Relaxed point defects in Hg2Ge2AsP3 (C2)

Each is one defect in a periodic cell, named by the atoms that it adds and removes. Nearby atoms may have rearranged, and its site needn't be the most stable one. Unless it was free, the lattice is the bulk crystal's, which may come from another functional.

One interstitial Zn atom (As6Ge12Hg12P18Zn), relaxed in r2SCAN:
49
Lattice="3.5441 -8.6583 5.1522 3.5441 8.6583 5.1522 -5.3326 0 10.3082" pbc="T T T"
P 1.228 -1.522 3.724
Hg -0.697 -0.072 4.573
As 3.433 6.857 5.114
Hg 2.073 -2.842 5.727
Hg 1.59 2.873 5.85
P 0.206 -4.473 6.453
P -0.345 1.398 6.602
Ge 4.158 -0.059 7.132
Ge 4.016 -5.964 7.162
Ge 4.077 5.683 7.151
P 2.218 -7.303 7.728
P 2.222 -1.285 7.718
P 2.197 4.446 7.746
Ge 0.441 -5.917 8.236
Ge 0.254 -0.088 8.299
Ge 0.311 5.699 8.309
P -1.557 -1.569 8.64
P 4.76 1.405 8.846
P -1.462 4.275 8.825
P 4.291 -4.532 8.971
Hg 2.835 2.875 9.648
Hg 2.422 -2.856 9.694
Hg -3.576 0.06 9.773
As 0.826 1.26 10.25
As 0.602 -4.596 10.291
As 0.947 6.855 10.376
Hg -1.295 -2.677 10.908
Hg 5.115 -0.06 10.893
Hg -1.068 2.984 11.019
P 3.184 -1.513 11.722
P -2.96 1.398 11.816
Ge 1.411 -5.825 12.241
Ge 1.406 -0.067 12.191
Ge 1.758 5.227 12.199
Zn -0.465 7.033 12.644
P -0.455 -7.105 12.869
P -0.456 -1.313 12.873
P -0.56 4.623 12.876
Ge -2.324 -5.832 13.506
Ge -2.338 -0.08 13.52
Ge -2.707 5.339 13.576
P 1.999 1.537 13.8
Hg 0.058 3.041 14.748
Hg 0.403 -2.657 14.833
As -1.47 -4.615 15.439
As -1.764 1.254 15.475
Hg 2.7 0.297 15.815
P 0.541 4.283 16.934
P 0.636 -1.544 17.092

One interstitial Zn atom (As6Ge12Hg12P18Zn, charge -2), loosely relaxed in r2SCAN:
49
Lattice="3.5441 -8.6583 5.1522 3.5441 8.6583 5.1522 -5.3326 0 10.3082" pbc="T T T"
Ge 0.472 1.934 3.227
P 1.223 -1.561 3.767
Hg -0.944 -0.216 4.547
As 3.513 1.257 5.133
As 3.629 -4.834 5.302
Hg 1.847 -2.965 5.779
Hg 1.646 3.046 5.881
P -0.249 1.414 6.546
P -0.245 -4.245 6.719
Ge 4.138 0.026 7.093
Ge 4.161 5.784 7.089
P 1.898 -7.297 7.641
P 2.297 -1.262 7.669
P 2.271 4.565 7.752
Ge 0.232 -5.904 8.287
Ge 0.475 0.022 8.316
Ge 0.336 5.761 8.312
P -1.294 -1.373 8.779
P 4.814 1.513 8.772
P 4.763 -4.249 8.861
Hg -3.003 0.272 9.542
Hg 2.744 -2.883 9.58
Hg 3.106 3.171 9.723
As 0.812 -4.537 10.211
As 1.221 1.251 10.286
Hg -0.728 2.829 10.362
As 0.745 6.848 10.448
Hg 5.139 -0.1 10.727
Hg -1.108 -2.777 10.886
P 3.214 -1.499 11.705
P -3.279 1.151 11.902
Zn -3.148 3.478 11.957
Ge 1.483 -5.815 12.14
Ge 1.439 -0.089 12.313
P -0.98 4.306 12.553
Ge 1.275 5.526 12.559
P -0.391 -7.039 12.783
P -0.422 -1.381 12.907
Ge -2.229 -5.733 13.41
Ge -2.302 -0.158 13.528
Ge -2.378 5.89 13.581
P 1.991 -4.245 13.806
P 1.901 1.486 13.979
Hg -0.101 3.07 14.583
Hg -0.103 -2.88 14.95
As -1.525 7.205 15.437
Hg 2.484 0.088 15.998
P 0.549 4.311 16.777
P 0.586 -1.37 16.92

One interstitial Zn atom (As6Ge12Hg12P18Zn, charge -1, atomic moments summing to 0.5 μB), loosely relaxed in r2SCAN:
49
Lattice="3.5441 -8.6583 5.1522 3.5441 8.6583 5.1522 -5.3326 0 10.3082" pbc="T T T"
Ge 0.487 1.914 3.236
P 1.209 -1.535 3.723
P 1.481 4.371 3.681
Hg -0.93 -0.184 4.439
As 3.512 -4.665 5.246
Hg 1.707 -2.845 5.84
Hg 1.718 2.911 5.936
P -0.287 1.362 6.532
P -0.258 -4.316 6.651
Ge 4.143 -0.026 7.088
Ge 4.169 5.744 7.095
P 1.929 -7.222 7.564
P 2.269 -1.259 7.735
P 2.271 4.541 7.749
Ge 0.255 -5.893 8.326
Ge 0.37 -0.019 8.32
Ge 0.319 5.726 8.27
P -1.39 -1.456 8.829
P 4.793 1.465 8.776
Hg 2.976 -2.994 9.468
Hg -3.2 0.165 9.554
Hg 2.96 3.009 9.679
As 0.947 -4.531 10.223
As 0.953 1.306 10.287
As 0.684 6.979 10.335
Hg 5.037 -0.108 10.762
Hg -1.039 2.89 10.838
Hg -1.012 -2.895 10.916
P 3.159 -1.554 11.651
Zn -3.438 3.546 11.813
P -3.241 1.196 11.888
Ge 1.517 -5.817 12.209
Ge 1.441 -0.067 12.236
Ge 1.466 5.723 12.268
P -0.4 -7.003 12.825
P -0.406 -1.35 12.847
P -0.46 4.572 12.79
Ge -2.273 -5.742 13.458
Ge -2.287 -0.151 13.498
Ge -2.22 5.93 13.562
P 2.064 -4.317 13.915
P 1.951 1.452 13.95
Hg 0.038 3.022 14.681
Hg -0.038 -2.906 14.788
As -1.748 1.234 15.421
As -1.613 7.211 15.51
Hg 2.342 0.186 16.073
P 0.585 4.287 16.831
P 0.59 -1.441 16.875

One interstitial Zn atom (As6Ge12Hg12P18Zn, charge +1, atomic moments summing to 0.6 μB), relaxed in r2SCAN:
49
Lattice="3.5441 -8.6583 5.1522 3.5441 8.6583 5.1522 -5.3326 0 10.3082" pbc="T T T"
P 1.218 -1.521 3.705
Hg -0.655 -0.017 4.528
As 3.412 6.897 5.156
Hg 1.873 -2.858 5.759
Hg 1.617 2.837 5.876
P 0.022 -4.494 6.48
P -0.329 1.378 6.607
Ge 4.038 -5.943 7.127
Ge 4.149 -0.072 7.12
Ge 4.084 5.669 7.148
P 2.214 -7.239 7.719
P 2.228 -1.31 7.721
P 2.203 4.439 7.748
Ge 0.41 -5.903 8.278
Ge 0.284 -0.098 8.311
Ge 0.315 5.685 8.313
P -1.535 -1.562 8.697
P 4.752 1.389 8.839
P -1.453 4.26 8.836
P 4.442 -4.55 8.947
Hg 2.797 2.827 9.613
Hg 2.594 -2.895 9.659
Hg -3.585 0.034 9.77
As 0.701 -4.57 10.297
As 0.812 1.237 10.273
As 0.949 6.932 10.329
Hg -1.227 -2.765 10.929
Hg 5.062 -0.01 10.922
Hg -1.083 2.97 11.018
P 3.196 -1.532 11.728
P -2.96 1.385 11.79
Ge 1.404 -0.11 12.193
Ge 1.706 5.422 12.17
Ge 1.438 -5.837 12.251
Zn -0.497 7.114 12.646
P -0.449 -7.091 12.891
P -0.46 -1.338 12.875
P -0.474 4.616 12.856
Ge -2.342 -5.836 13.502
Ge -2.334 -0.092 13.509
Ge -2.624 5.436 13.589
P 2.006 1.49 13.812
Hg 0.102 3.011 14.737
Hg 0.327 -2.754 14.815
As -1.599 -4.57 15.449
As -1.748 1.244 15.456
Hg 2.657 0.331 15.861
P 0.539 4.265 16.919
P 0.621 -1.563 17.048

One interstitial Zn atom (As12Ge24Hg24P36Zn, charge +2), relaxed in r2SCAN:
97
Lattice="0.8779 8.6583 10.3063 -0.8779 8.6583 -10.3063 -12.4208 5.7722 0.0037" pbc="T T T"
P -2.194 10.234 -7.719
P -8.407 13.11 -7.719
Ge -4.083 11.475 -7.109
Ge -10.299 14.334 -7.094
P -5.869 10.034 -6.615
P -12.093 12.916 -6.598
Hg -1.562 8.671 -5.832
Hg -7.775 11.528 -5.845
As -3.533 12.806 -5.156
As -3.514 7.027 -5.148
As -9.753 9.917 -5.136
As -9.781 15.674 -5.136
Hg -5.505 8.63 -4.518
Hg -11.739 11.532 -4.484
Hg -5.489 14.446 -4.493
Hg -11.713 17.34 -4.431
P -1.196 4.25 -3.689
P -7.402 7.148 -3.68
P -1.176 10.035 -3.7
P -7.374 12.919 -3.729
Ge -2.982 5.693 -3.19
Ge -9.225 8.548 -3.206
Ge -2.96 11.476 -3.21
Ge -9.164 14.342 -3.197
P -4.867 4.454 -2.57
P -11.096 7.331 -2.551
P -4.814 10.187 -2.631
P -11.081 13.133 -2.61
P -4.885 16.024 -2.607
P -11.086 18.898 -2.551
Ge -0.561 2.805 -1.955
Ge -6.756 5.692 -1.955
Ge -0.55 8.594 -1.959
Ge -6.672 11.446 -2.049
Ge -6.761 17.267 -1.967
Ge -0.558 14.366 -1.942
P -2.321 7.145 -1.459
P -8.481 10.027 -1.479
P -2.363 12.927 -1.45
P -8.558 15.83 -1.487
Hg -10.656 11.526 -0.766
Hg -4.237 2.891 -0.681
Hg -10.467 5.743 -0.68
Hg -4.178 8.707 -0.69
Hg -4.123 14.597 -0.688
Hg -10.459 17.343 -0.664
As -0.058 4.116 0.041
As -6.1 7.005 -0.015
As -0.003 9.93 -0.007
As -6.21 12.762 -0.004
As -0.006 15.681 0.021
As -6.207 18.579 -0.002
Zn -8.259 11.45 0.562
Hg -2.01 5.814 0.694
Hg -8.145 8.438 0.663
Hg -1.953 11.585 0.683
Hg -8.23 14.631 0.693
Hg -1.949 17.337 0.695
Hg -8.171 20.199 0.705
P -3.855 4.248 1.456
P -10.102 7.111 1.477
P -3.817 10.029 1.466
P -10.046 12.937 1.538
P -3.847 15.818 1.49
P -10.062 18.685 1.47
Ge -5.639 5.678 1.968
Ge -11.846 8.59 1.998
Ge -5.565 11.471 2.012
Ge -11.9 14.391 1.957
Ge -5.644 17.257 1.954
Ge -11.851 20.123 1.972
P -1.321 7.34 2.59
P -7.553 10.274 2.58
P -1.313 13.111 2.587
P -7.514 16.026 2.638
Ge -3.199 8.588 3.208
Ge -3.193 14.355 3.212
Ge -9.433 17.249 3.214
Ge -9.453 11.507 3.338
P -4.988 7.147 3.683
P -11.223 10.039 3.746
P -4.973 12.928 3.738
P -11.22 15.807 3.703
Hg -0.703 5.79 4.497
Hg -6.884 8.562 4.537
Hg -0.702 11.549 4.479
Hg -6.886 14.427 4.495
As -2.66 9.92 5.161
As -8.871 12.855 5.242
Hg -10.888 14.46 5.846
Hg -4.619 11.537 5.865
P -0.325 7.148 6.623
P -6.546 10.045 6.595
Ge -2.102 8.597 7.115
Ge -8.321 11.482 7.154
P -1.465 10.032 8.865
P -7.657 12.92 8.887
